Relaxed structures from a DFT study of the Σ27 (115)[1-10] symmetric tilt grain boundary in CsCl-type RhAl

They can include metastable forms and reference structures, such as a clean host or a free molecule. Learned potentials proposed many of the starting structures, and made any amorphous part.

One form of the boundary (42 Al and 42 Rh atoms), relaxed in r2SCAN:
84
Lattice="4.2123 0 0 -2.1061 10.9439 0 0 0 24.9015" pbc="T T T"
Rh 2.106 8.711 0.058
Al 0 4.229 0.416
Rh 0 10.732 0.652
Al 2.106 6.258 0.967
Rh 0 1.806 1.277
Al 0 8.299 1.499
Rh 2.106 3.811 1.838
Al 2.106 10.323 2.124
Rh 0 5.805 2.409
Al 2.106 1.418 2.75
Rh 2.106 7.895 2.866
Al 0 3.37 3.433
Rh 0 9.893 3.525
Al 2.106 5.311 3.849
Rh 0 0.942 4.097
Al 0 7.505 4.254
Rh 2.106 2.973 4.856
Al 2.106 9.514 5.217
Rh 0 4.968 5.432
Al 2.106 0.516 5.519
Rh 2.106 7.051 5.507
Al 0 7.099 6.822
Rh 0 0.555 6.894
Al 2.106 4.92 6.933
Al 0 3.018 7.248
Rh 0 9.502 7.35
Al 2.106 1.048 8.209
Rh 2.106 7.461 8.162
Rh 0 5.348 8.51
Al 2.106 9.889 8.776
Rh 2.106 3.423 9.038
Al 0 7.91 9.449
Rh 0 1.426 9.647
Al 2.106 5.824 9.97
Rh 0 10.338 10.248
Al 0 3.818 10.5
Rh 2.106 8.32 10.899
Al 2.106 1.834 11.069
Rh 0 6.268 11.408
Al 2.106 10.755 11.668
Rh 2.106 4.268 11.988
Al 0 8.734 12.288
Rh 0 2.233 12.508
Al 2.106 6.715 12.867
Rh 2.106 0.212 13.102
Al 0 4.686 13.418
Rh 2.106 9.138 13.728
Al 2.106 2.645 13.949
Rh 0 7.133 14.289
Al 0 0.621 14.575
Rh 2.106 5.139 14.859
Al 0 9.526 15.2
Rh 0 3.049 15.317
Al 2.106 7.574 15.884
Rh 2.106 1.051 15.976
Al 0 5.633 16.299
Rh 2.106 10.002 16.548
Al 2.106 3.439 16.705
Rh 0 7.971 17.306
Al 0 1.43 17.668
Rh 2.106 5.976 17.882
Rh 0 3.893 17.958
Al 0 10.428 17.97
Al 2.106 3.845 19.273
Rh 2.106 10.389 19.345
Al 0 6.024 19.384
Al 2.106 7.926 19.699
Rh 2.106 1.442 19.8
Rh 0 3.483 20.613
Al 0 9.896 20.66
Rh 2.106 5.596 20.961
Al 0 1.055 21.227
Rh 0 7.521 21.489
Al 2.106 3.034 21.899
Rh 2.106 9.518 22.098
Al 0 5.12 22.421
Rh 2.106 0.606 22.699
Al 2.106 7.126 22.951
Rh 0 2.624 23.349
Al 0 9.11 23.52
Rh 2.106 4.676 23.858
Al 0 0.189 24.118
Rh 0 6.676 24.438
Al 2.106 2.209 24.739

One form of the boundary (40 Al and 40 Rh atoms), relaxed in r2SCAN:
80
Lattice="4.2123 0 0 -2.1061 10.9439 0 0 0 23.749" pbc="T T T"
Rh 2.106 8.711 0.207
Al 0 4.29 0.493
Rh 0 10.74 0.764
Al 2.106 6.292 1.08
Rh 0 1.848 1.264
Al 0 8.276 1.67
Rh 2.106 3.865 1.9
Al 2.106 10.287 2.198
Rh 0 5.889 2.524
Al 2.106 1.44 2.713
Rh 2.106 7.885 3.128
Al 0 3.414 3.385
Rh 0 9.818 3.651
Rh 0 0.986 4
Al 2.106 5.511 3.956
Rh 2.106 3.024 4.807
Al 0 7.482 4.907
Al 2.106 9.38 5.23
Al 2.106 0.621 5.34
Rh 0 5.019 5.274
Al 2.106 4.975 6.649
Rh 0 0.565 6.651
Rh 0 9.428 6.734
Al 0 3.03 6.944
Rh 2.106 7.43 7.331
Al 2.106 1.016 7.909
Rh 0 5.401 8.072
Al 2.106 9.774 8.318
Rh 2.106 3.406 8.642
Al 0 7.829 8.735
Rh 0 1.41 9.286
Al 2.106 5.87 9.428
Rh 0 10.268 9.764
Al 0 3.84 10.038
Rh 2.106 8.258 10.315
Al 2.106 1.815 10.664
Rh 0 6.262 10.904
Al 2.106 10.718 11.19
Rh 2.106 4.251 11.521
Al 0 8.673 11.741
Rh 0 2.232 12.082
Al 2.106 6.653 12.368
Rh 2.106 0.204 12.638
Al 0 4.651 12.955
Rh 2.106 9.096 13.139
Al 2.106 2.668 13.545
Rh 0 7.079 13.774
Al 0 0.656 14.072
Rh 2.106 5.055 14.398
Al 0 9.504 14.588
Rh 0 3.059 15.002
Al 2.106 7.53 15.26
Rh 2.106 1.126 15.526
Al 0 5.433 15.83
Rh 2.106 9.958 15.874
Rh 0 7.919 16.681
Al 2.106 3.462 16.781
Al 0 1.564 17.105
Rh 2.106 5.925 17.148
Al 0 10.323 17.215
Al 0 5.968 18.524
Rh 2.106 10.379 18.526
Rh 2.106 1.516 18.608
Al 2.106 7.914 18.818
Rh 0 3.514 19.206
Al 0 9.928 19.784
Rh 2.106 5.543 19.947
Al 0 1.17 20.192
Rh 0 7.538 20.516
Al 2.106 3.115 20.61
Rh 2.106 9.534 21.16
Al 0 5.074 21.302
Rh 2.106 0.676 21.638
Al 2.106 7.104 21.912
Rh 0 2.686 22.19
Al 0 9.129 22.539
Rh 2.106 4.682 22.779
Al 0 0.226 23.065
Rh 0 6.692 23.395
Al 2.106 2.271 23.615

One form of the boundary (44 Al and 44 Rh atoms), relaxed in r2SCAN:
88
Lattice="4.2123 0 0 -2.1061 10.9439 0 0 0 26.0423" pbc="T T T"
Al 0 10.699 0.12
Rh 2.106 6.259 0.389
Al 0 1.783 0.674
Rh 0 8.287 0.983
Al 2.106 3.822 1.208
Rh 2.106 10.28 1.551
Al 0 5.849 1.853
Rh 2.106 1.336 2.1
Al 2.106 7.893 2.467
Rh 0 3.421 2.576
Al 0 9.849 3.148
Rh 2.106 5.42 3.249
Al 0 0.842 3.554
Rh 0 7.421 3.813
Al 2.106 3.025 3.956
Rh 2.106 9.453 4.569
Al 0 5.048 4.957
Rh 2.106 0.508 5.137
Rh 0 2.582 5.212
Al 2.106 7 5.234
Al 2.106 2.653 6.525
Al 0 0.466 6.642
Rh 0 7.055 6.612
Al 0 9.516 6.957
Rh 2.106 5.061 7.065
Rh 0 3.016 7.864
Al 2.106 7.549 7.922
Rh 2.106 0.905 8.222
Al 0 5.441 8.488
Rh 2.106 9.92 8.752
Al 2.106 3.461 9.155
Rh 0 7.928 9.364
Al 0 1.377 9.676
Rh 2.106 5.894 9.965
Al 0 10.32 10.211
Rh 0 3.868 10.598
Al 2.106 8.338 10.784
Rh 2.106 1.818 11.122
Al 0 6.311 11.363
Rh 2.106 10.759 11.7
Al 2.106 4.272 11.997
Rh 0 8.748 12.242
Al 0 2.253 12.567
Rh 2.106 6.712 12.798
Al 2.106 0.245 13.141
Rh 0 4.685 13.41
Al 2.106 9.16 13.695
Rh 2.106 2.657 14.004
Al 0 7.122 14.229
Rh 0 0.664 14.573
Al 2.106 5.095 14.874
Rh 0 9.608 15.121
Al 0 3.051 15.488
Rh 2.106 7.523 15.597
Al 2.106 1.095 16.169
Rh 0 5.524 16.27
Al 2.106 10.102 16.575
Rh 2.106 3.523 16.834
Al 0 7.919 16.977
Rh 0 1.491 17.59
Al 2.106 5.896 17.978
Rh 2.106 8.361 18.233
Rh 0 10.436 18.158
Al 0 3.944 18.255
Al 0 8.29 19.547
Rh 2.106 3.889 19.633
Al 2.106 10.478 19.663
Al 2.106 1.428 19.978
Rh 0 5.883 20.086
Al 0 3.395 20.943
Rh 2.106 7.928 20.885
Rh 0 10.039 21.243
Al 2.106 5.502 21.509
Rh 0 1.024 21.773
Al 0 7.482 22.176
Rh 2.106 3.016 22.385
Al 2.106 9.567 22.697
Rh 0 5.05 22.986
Al 2.106 0.624 23.232
Rh 2.106 7.076 23.619
Al 0 2.606 23.806
Rh 0 9.126 24.143
Al 2.106 4.633 24.384
Rh 0 0.185 24.722
Al 0 6.672 25.018
Rh 2.106 2.196 25.263
Al 2.106 8.691 25.588
Rh 0 4.232 25.819

One form of the boundary (86 Al and 86 Rh atoms), relaxed in r2SCAN:
172
Lattice="8.4246 0 0 -2.1061 10.9439 0 0 0 25.5328" pbc="T T T"
Al 1.002 3.624 0.192
Al 5.235 3.616 0.163
Rh 5.221 10.113 0.443
Rh 1.012 10.102 0.479
Al 7.326 5.634 0.73
Al 3.12 5.657 0.767
Rh 1.008 1.171 1.095
Rh 5.22 1.18 1.065
Al 1.009 7.661 1.345
Al 5.228 7.657 1.318
Rh 3.12 3.212 1.62
Rh 7.327 3.216 1.621
Al -1.1 9.676 1.901
Al 3.115 9.683 1.904
Rh 1.005 5.225 2.197
Rh 5.23 5.224 2.172
Al 3.118 0.768 2.516
Al 7.328 0.77 2.504
Rh -1.089 7.238 2.77
Rh 3.108 7.233 2.782
Al 1.012 2.804 3.081
Al 5.228 2.803 3.07
Rh 0.997 9.273 3.332
Rh 5.223 9.286 3.258
Al 3.111 4.778 3.652
Al 7.338 4.817 3.711
Rh 1.015 0.326 3.94
Rh 5.223 0.339 3.927
Al 5.238 6.785 4.178
Al 0.997 6.819 4.255
Rh 3.119 2.382 4.467
Rh 7.336 2.388 4.461
Al -1.092 8.857 4.842
Al 3.073 8.873 4.759
Rh 1.01 4.376 5.128
Rh 5.221 4.391 5.098
Al 0.999 10.803 5.423
Al 5.249 10.816 5.389
Rh 3.101 6.305 5.633
Rh -1.082 6.393 5.675
Al 1.029 1.966 5.879
Al 5.236 2.008 5.868
Rh 5.194 8.412 5.947
Rh 0.961 8.421 6.22
Al 3.135 4.01 6.923
Al 7.364 4.037 6.881
Rh 3.133 10.467 6.925
Al 5.28 5.932 7.139
Rh -1.089 10.351 7.105
Rh 3.141 1.548 7.168
Rh 7.354 1.563 7.157
Al 1.027 5.985 7.188
Al 3.085 8.053 7.274
Rh 5.299 8.116 8.449
Al 1.058 1.629 8.507
Al 5.267 1.621 8.505
Rh 3.197 6.043 8.643
Rh -1.027 6.065 8.606
Al 1.128 10.425 8.668
Al 5.283 10.563 8.795
Rh 5.301 4.036 9.124
Rh 1.102 4.076 9.127
Al -0.819 8.534 9.19
Al 3.24 8.527 9.744
Rh 3.186 2.014 9.886
Rh 7.402 2.023 9.89
Al 1.082 6.522 9.994
Al 5.318 6.403 10.127
Rh -0.997 10.877 10.325
Rh 3.183 10.927 10.376
Al 7.415 4.461 10.534
Al 3.198 4.422 10.568
Rh 1.082 8.939 10.923
Rh 5.331 8.954 11.066
Al 1.087 2.466 11.204
Al 5.298 2.478 11.217
Rh -0.995 6.919 11.484
Rh 3.182 6.863 11.547
Al 3.192 0.416 11.782
Al 7.421 0.419 11.787
Rh 1.091 4.881 12.07
Rh 5.309 4.879 12.103
Al -0.998 9.339 12.385
Al 3.206 9.347 12.409
Rh 3.201 2.873 12.686
Rh 7.409 2.878 12.676
Al 1.083 7.328 12.93
Al 5.317 7.32 12.959
Rh 1.098 0.831 13.209
Rh 5.306 0.842 13.245
Al -1.007 5.309 13.496
Al 3.198 5.287 13.533
Rh 1.098 9.764 13.831
Rh 5.31 9.773 13.861
Al 1.091 3.287 14.085
Al 5.31 3.283 14.111
Rh -1.009 7.728 14.388
Rh 3.198 7.732 14.387
Al 3.204 1.261 14.67
Al 7.419 1.268 14.667
Rh 1.089 5.72 14.938
Rh 5.314 5.718 14.964
Al -1.009 10.174 15.271
Al 3.2 10.175 15.282
Rh 3.21 3.711 15.548
Rh 7.407 3.706 15.537
Al 1.09 8.141 15.837
Al 5.307 8.14 15.848
Rh 1.095 1.658 16.025
Rh 5.322 1.671 16.098
Al 3.207 6.166 16.418
Al -1.02 6.127 16.478
Rh 1.096 10.604 16.693
Rh 5.304 10.618 16.706
Al 1.08 4.159 16.944
Al 5.322 4.125 17.022
Rh -1.018 8.556 17.228
Rh 3.199 8.562 17.234
Al 3.246 2.07 17.526
Al 7.41 2.087 17.608
Rh 1.098 6.553 17.864
Rh 5.309 6.568 17.894
Al 1.07 0.128 18.156
Al 5.319 0.14 18.189
Rh 3.218 4.639 18.399
Rh 7.4 4.551 18.442
Al 1.082 8.935 18.634
Al 5.29 8.978 18.645
Rh 1.124 2.532 18.713
Rh 5.357 2.523 18.986
Al -1.046 6.907 19.647
Rh 3.185 0.477 19.692
Al 3.184 6.934 19.689
Rh 7.407 0.593 19.871
Al 1.038 5.012 19.906
Rh -1.036 9.381 19.923
Rh 3.177 9.395 19.934
Al 3.234 2.891 20.04
Al 5.291 4.959 19.954
Rh 1.019 2.828 21.215
Al 1.051 9.323 21.272
Al 5.261 9.315 21.273
Al 5.191 0.519 21.435
Rh 3.121 4.901 21.409
Rh 7.345 4.879 21.373
Al 1.035 0.381 21.562
Rh 1.017 6.908 21.891
Rh 5.217 6.868 21.893
Al 7.137 2.41 21.956
Al 3.078 2.417 22.511
Rh -1.083 8.921 22.656
Rh 3.133 8.93 22.652
Al 5.237 4.422 22.76
Al 1 4.541 22.893
Rh 3.135 0.017 23.142
Rh 7.315 0.067 23.092
Al -1.097 6.483 23.3
Al 3.12 6.522 23.334
Rh 5.237 2.005 23.69
Rh 0.987 1.99 23.832
Al 1.021 8.466 23.983
Al 5.231 8.478 23.97
Rh 7.314 4.025 24.25
Rh 3.136 4.081 24.313
Al 3.126 10.527 24.548
Al -1.102 10.525 24.553
Rh 5.228 6.063 24.837
Rh 1.01 6.064 24.87
Al 3.113 1.597 25.175
Al 7.316 1.605 25.151
Rh -1.09 8.066 25.443
Rh 3.117 8.071 25.452

One form of the boundary (42 Al and 42 Rh atoms), relaxed in r2SCAN:
84
Lattice="4.2123 0 0 -2.1061 10.9439 0 0 0 24.9016" pbc="T T T"
Rh 2.106 8.32 0.057
Al 0 3.818 0.455
Rh 0 10.338 0.707
Al 2.106 5.824 0.985
Rh 0 1.426 1.308
Al 0 7.91 1.507
Rh 2.106 3.423 1.917
Al 2.106 9.889 2.179
Rh 0 5.348 2.445
Al 2.106 1.048 2.746
Rh 2.106 7.461 2.793
Rh 0 9.502 3.605
Al 0 3.018 3.707
Al 2.106 4.92 4.022
Rh 0 0.555 4.061
Al 0 7.099 4.133
Al 2.106 0.516 5.436
Rh 2.106 7.05 5.448
Rh 0 4.968 5.524
Al 2.106 9.513 5.738
Rh 2.106 2.972 6.1
Al 0 7.505 6.701
Rh 0 0.942 6.858
Al 2.106 5.31 7.107
Rh 0 9.892 7.43
Al 0 3.37 7.522
Rh 2.106 7.895 8.089
Al 2.106 1.418 8.206
Rh 0 5.805 8.547
Al 2.106 10.323 8.831
Rh 2.106 3.811 9.117
Al 0 8.299 9.457
Rh 0 1.806 9.678
Al 2.106 6.258 9.988
Rh 0 10.731 10.304
Al 0 4.229 10.539
Rh 2.106 8.711 10.897
Al 2.106 2.209 11.118
Rh 0 6.676 11.418
Al 0 0.189 11.738
Rh 2.106 4.676 11.998
Al 0 9.11 12.336
Rh 0 2.624 12.507
Al 2.106 7.125 12.906
Rh 2.106 0.606 13.157
Al 0 5.12 13.435
Rh 2.106 9.518 13.759
Al 2.106 3.034 13.957
Rh 0 7.521 14.368
Al 0 1.055 14.63
Rh 2.106 5.596 14.896
Rh 0 3.483 15.244
Al 0 9.896 15.197
Rh 2.106 1.442 16.056
Al 2.106 7.926 16.158
Al 0 6.024 16.473
Rh 2.106 10.389 16.512
Al 2.106 3.845 16.584
Rh 0 3.893 17.899
Al 0 10.428 17.886
Rh 2.106 5.976 17.974
Al 0 1.43 18.189
Rh 0 7.971 18.55
Al 2.106 3.439 19.152
Rh 2.106 10.002 19.309
Al 0 5.633 19.557
Rh 2.106 1.051 19.881
Al 2.106 7.574 19.973
Rh 0 3.049 20.54
Al 0 9.526 20.656
Rh 2.106 5.139 20.997
Al 0 0.621 21.282
Rh 0 7.133 21.568
Al 2.106 2.645 21.907
Rh 2.106 9.138 22.129
Al 0 4.686 22.439
Rh 2.106 0.212 22.754
Al 2.106 6.715 22.99
Rh 0 2.233 23.348
Al 0 8.735 23.568
Rh 2.106 4.268 23.869
Al 2.106 10.755 24.189
Rh 0 6.268 24.449
Al 2.106 1.834 24.787

One form of the boundary (42 Al and 42 Rh atoms), relaxed in r2SCAN:
84
Lattice="4.2123 0 0 -2.1061 10.9439 0 0 0 24.9016" pbc="T T T"
Al 1.053 3.263 0.156
Rh 1.053 9.74 0.457
Al 3.159 5.283 0.777
Rh 1.053 0.796 1.036
Al 1.053 7.306 1.375
Rh 3.159 2.849 1.546
Al -1.053 9.291 1.944
Rh 1.053 4.866 2.196
Al 3.159 0.352 2.474
Rh -1.053 6.898 2.797
Al 1.053 2.438 2.996
Rh 1.053 8.896 3.406
Al 3.159 4.417 3.668
Rh -1.053 10.82 3.934
Al 1.053 6.52 4.235
Rh 3.159 1.989 4.282
Rh 1.053 4.03 5.094
Al -1.053 8.49 5.196
Rh -1.053 6.027 5.55
Al 1.053 10.392 5.511
Al 1.053 1.627 5.623
Rh 3.159 1.578 6.937
Al 1.053 5.988 6.925
Rh -1.053 10.44 7.012
Al 3.159 4.041 7.227
Rh 1.053 8.444 7.588
Al 1.053 2.033 8.19
Rh -1.053 6.413 8.347
Al 1.053 10.782 8.596
Rh 1.053 4.42 8.919
Al -1.053 8.842 9.011
Rh 3.159 2.423 9.578
Al 1.053 6.889 9.695
Rh 1.053 0.332 10.036
Al 3.159 4.851 10.32
Rh 1.053 9.283 10.606
Al 1.053 2.827 10.946
Rh -1.053 7.277 11.167
Al 3.159 0.786 11.477
Rh 1.053 5.259 11.793
Al -1.053 9.701 12.028
Rh 3.159 3.238 12.387
Al 1.053 7.681 12.607
Rh 1.053 1.204 12.907
Al -1.053 5.661 13.227
Rh 1.053 10.148 13.487
Al 1.053 3.638 13.825
Rh -1.053 8.095 13.996
Al 3.159 1.653 14.395
Rh 1.053 6.078 14.647
Al -1.053 10.592 14.925
Rh 3.159 4.046 15.248
Al 1.053 8.505 15.446
Rh 1.053 2.048 15.857
Al -1.053 6.526 16.119
Rh 3.159 0.123 16.385
Al 1.053 4.424 16.686
Rh -1.053 8.955 16.733
Rh 1.053 6.914 17.545
Al 3.159 2.454 17.646
Al 1.053 0.552 17.962
Rh 3.159 4.916 18.001
Al 1.053 9.317 18.073
Al 1.053 4.956 19.376
Rh -1.053 9.366 19.388
Rh 3.159 0.504 19.463
Al -1.053 6.902 19.677
Rh 1.053 2.5 20.039
Al 1.053 8.911 20.641
Rh 3.159 4.531 20.798
Al 1.053 0.162 21.046
Rh 1.053 6.524 21.37
Al 3.159 2.102 21.462
Rh -1.053 8.521 22.029
Al 1.053 4.054 22.145
Rh 1.053 10.611 22.486
Al -1.053 6.093 22.771
Rh 1.053 1.661 23.057
Al 1.053 8.117 23.397
Rh 3.159 3.667 23.618
Al -1.053 10.158 23.928
Rh 1.053 5.684 24.243
Al 3.159 1.243 24.479
Rh -1.053 7.705 24.837

The cleaved cell (42 Al and 42 Rh atoms), relaxed in r2SCAN:
84
Lattice="4.2123 0 0 -2.1061 10.9439 0 0 0 37.9015" pbc="T T F"
Al 0.002 7.053 6.665
Rh 0.002 0.616 6.917
Rh 0.002 9.456 7.366
Al 0.002 2.995 7.626
Rh 2.108 7.433 7.86
Al 2.108 0.974 8.107
Rh 0.002 5.355 8.439
Al 2.108 9.816 8.649
Rh 2.108 3.345 9.011
Al 0.002 7.852 9.29
Rh 0.002 1.348 9.622
Al 2.108 5.802 9.73
Rh 0.002 10.287 10.179
Al 0.002 3.802 10.422
Rh 2.108 8.255 10.75
Al 2.108 1.782 10.986
Rh 0.002 6.241 11.311
Al 2.108 10.678 11.583
Rh 2.108 4.238 11.876
Al 0.002 8.677 12.161
Rh 0.002 2.183 12.42
Al 2.108 6.667 12.731
Rh 2.108 0.159 13.017
Al 0.002 4.646 13.3
Rh 2.108 9.083 13.619
Al 2.108 2.609 13.836
Rh 0.002 7.092 14.181
Al 0.002 0.574 14.472
Rh 2.108 5.098 14.746
Al 0.002 9.484 15.09
Rh 0.002 3.008 15.212
Al 2.108 7.533 15.755
Rh 2.108 1.011 15.873
Al 0.002 5.59 16.177
Rh 2.108 9.955 16.449
Al 2.108 3.401 16.599
Rh 0.002 7.93 17.187
Al 0.002 1.404 17.528
Rh 0.002 3.868 17.849
Rh 2.108 5.949 17.754
Al 0.002 10.388 17.865
Al 2.108 3.866 19.162
Rh 2.108 10.416 19.241
Al 0.002 6.033 19.255
Al 2.108 7.95 19.527
Rh 2.108 1.47 19.672
Rh 0.002 3.525 20.502
Al 0.002 9.94 20.555
Rh 2.108 5.634 20.832
Al 0.002 1.099 21.108
Rh 0.002 7.565 21.356
Al 2.108 3.069 21.777
Rh 2.108 9.564 21.995
Al 0.002 5.172 22.296
Rh 2.108 0.65 22.584
Al 2.108 7.174 22.817
Rh 0.002 2.67 23.232
Al 0.002 9.146 23.401
Rh 2.108 4.727 23.725
Al 0.002 0.23 23.994
Rh 0.002 6.735 24.302
Al 2.108 2.258 24.609
Rh 2.108 8.749 24.865
Al 0.002 4.293 25.19
Rh 0.002 10.761 25.436
Al 2.108 6.313 25.733
Rh 0.002 1.845 26.051
Al 0.002 8.329 26.321
Rh 2.108 3.876 26.582
Al 2.108 10.365 26.892
Rh 0.002 5.905 27.155
Al 2.108 1.431 27.453
Rh 2.108 7.937 27.707
Al 0.002 3.43 28.153
Rh 0.002 9.916 28.336
Al 2.108 5.498 28.584
Rh 0.002 0.935 28.924
Al 0.002 7.483 29.308
Rh 2.108 3.028 29.426
Al 2.108 9.478 29.72
Rh 0.002 5.063 30.03
Al 2.108 0.744 30.169
Rh 2.108 7.094 30.466
Al 2.108 4.69 31.236

The cleaved cell (42 Al and 42 Rh atoms), relaxed in r2SCAN:
84
Lattice="4.2123 0 0 -2.1061 10.9439 0 0 0 37.9015" pbc="T T F"
Al 0.002 7.236 7.01
Rh 0.002 0.62 7.323
Al 2.108 5.1 7.578
Rh 0.002 9.484 7.822
Al 0.002 2.937 8.002
Rh 2.108 7.427 8.275
Al 2.108 1.015 8.491
Rh 0.002 5.395 8.797
Al 2.108 9.9 9.098
Rh 2.108 3.442 9.42
Al 0.002 7.941 9.733
Rh 0.002 1.439 10.045
Al 2.108 5.903 10.308
Rh 0.002 10.371 10.624
Al 0.002 3.863 10.875
Rh 2.108 8.328 11.166
Al 2.108 1.836 11.45
Rh 0.002 6.301 11.715
Al 2.108 10.759 12.038
Rh 2.108 4.298 12.314
Al 0.002 8.755 12.612
Rh 0.002 2.257 12.86
Al 2.108 6.743 13.194
Rh 2.108 0.227 13.471
Al 0.002 4.717 13.757
Rh 2.108 9.152 14.053
Al 2.108 2.67 14.298
Rh 0.002 7.158 14.609
Al 0.002 0.647 14.936
Rh 2.108 5.169 15.185
Al 0.002 9.541 15.547
Rh 0.002 3.078 15.652
Al 2.108 7.59 16.229
Rh 2.108 1.076 16.333
Al 0.002 5.661 16.633
Rh 2.108 10.019 16.887
Al 2.108 3.473 17.032
Rh 0.002 7.991 17.642
Al 0.002 1.447 18.042
Rh 2.108 5.986 18.223
Rh 0.002 3.916 18.287
Al 0.002 10.436 18.311
Al 2.108 3.823 19.598
Al 0.002 6.019 19.724
Rh 2.108 10.365 19.686
Rh 2.108 1.416 20.136
Al 2.108 7.907 20.054
Rh 0.002 3.454 20.938
Al 0.002 9.863 20.994
Rh 2.108 5.568 21.295
Al 0.002 1.028 21.564
Rh 0.002 7.495 21.836
Al 2.108 3.005 22.227
Rh 2.108 9.491 22.444
Al 0.002 5.095 22.75
Rh 2.108 0.575 23.037
Al 2.108 7.098 23.29
Rh 0.002 2.593 23.678
Al 0.002 9.077 23.865
Rh 2.108 4.648 24.175
Al 0.002 0.154 24.451
Rh 0.002 6.656 24.771
Al 2.108 2.182 25.064
Rh 2.108 8.677 25.324
Al 0.002 4.217 25.643
Rh 0.002 10.688 25.898
Al 2.108 6.232 26.196
Rh 0.002 1.764 26.505
Al 0.002 8.253 26.773
Rh 2.108 3.81 27.024
Al 2.108 10.291 27.356
Rh 0.002 5.832 27.608
Al 2.108 1.379 27.926
Rh 2.108 7.851 28.157
Al 0.002 3.331 28.58
Rh 0.002 9.834 28.793
Al 2.108 5.383 29.097
Rh 0.002 0.851 29.406
Al 0.002 7.422 29.721
Rh 2.108 2.938 29.843
Al 2.108 9.392 30.177
Rh 0.002 5.011 30.347
Al 2.108 0.655 30.624
Rh 2.108 7.067 30.891
